Relaxed surfaces of HgCd3Se4 (P-4m2)

Miller indices refer to the conventional cell with roughly a = 4.3 Å, c = 12.2 Å. A slab's termination, or an adsorbate's site, needn't be the most stable one. Unless it was free, the lattice is the bulk crystal's, which may come from another functional.

A (001) slab (3 Cd, 1 Hg and 4 Se atoms), relaxed in r2SCAN+rVV10 with the first 4 atoms held:
8
Lattice="4.3241 0 0 0 4.3241 0 0 0 25.04" pbc="T T F"
Cd 2.162 2.162 10.255
Se 2.162 0 11.775
Cd 0 0 13.295
Se 0 2.162 14.815
Hg 0 0 7.106
Se 0 2.162 8.678
Cd 2.162 2.162 16.426
Se 2.162 0 17.851
